Relaxed surfaces of SrLiP (P63/mmc)

Miller indices refer to the conventional cell with roughly a = 4.4 Å, c = 8.0 Å. A slab's termination, or an adsorbate's site, needn't be the most stable one. Unless it was free, the lattice is the bulk crystal's, which may come from another functional.

A (11-20) slab (20 Li, 20 P and 20 Sr atoms), relaxed in r2SCAN:
60
Lattice="7.5745 0 0 0 16.1034 0 0 0 24.1463" pbc="T T F"
Li 3.776 3.775 6.701
Li 3.776 7.801 6.701
Li 3.776 11.826 6.701
Li 3.776 15.852 6.701
P 2.395 1.762 7.576
P 5.157 5.788 7.576
P 2.395 9.813 7.576
P 5.157 13.839 7.576
Sr 7.563 3.775 7.855
Sr 7.563 7.801 7.855
Sr 7.563 11.826 7.855
Sr 7.563 15.852 7.855
Sr 3.776 3.775 9.801
Sr 3.776 7.801 9.801
Sr 3.776 11.826 9.801
Sr 3.776 15.852 9.801
Li 1.297 1.762 9.895
P 6.356 1.762 9.857
P 1.196 5.788 9.857
Li 6.255 5.788 9.895
Li 1.297 9.813 9.895
P 6.356 9.813 9.857
P 1.196 13.839 9.857
Li 6.255 13.839 9.895
P 2.566 1.762 12.04
Li 5.062 1.762 12.04
Sr 7.563 3.775 12.04
Li 2.49 5.788 12.04
P 4.987 5.788 12.04
Sr 7.563 7.801 12.04
P 2.566 9.813 12.04
Li 5.062 9.813 12.04
Sr 7.563 11.826 12.04
Li 2.49 13.839 12.04
P 4.987 13.839 12.04
Sr 7.563 15.852 12.04
Li 1.297 1.762 14.184
P 6.356 1.762 14.223
P 1.196 5.788 14.223
Li 6.255 5.788 14.184
Li 1.297 9.813 14.184
P 6.356 9.813 14.223
P 1.196 13.839 14.223
Li 6.255 13.839 14.184
Sr 3.776 3.775 14.279
Sr 3.776 7.801 14.279
Sr 3.776 11.826 14.279
Sr 3.776 15.852 14.279
Sr 7.563 3.775 16.225
Sr 7.563 7.801 16.225
Sr 7.563 11.826 16.225
Sr 7.563 15.852 16.225
P 2.395 1.762 16.504
P 5.157 5.788 16.504
P 2.395 9.813 16.504
P 5.157 13.839 16.504
Li 3.776 3.775 17.379
Li 3.776 7.801 17.379
Li 3.776 11.826 17.379
Li 3.776 15.852 17.379
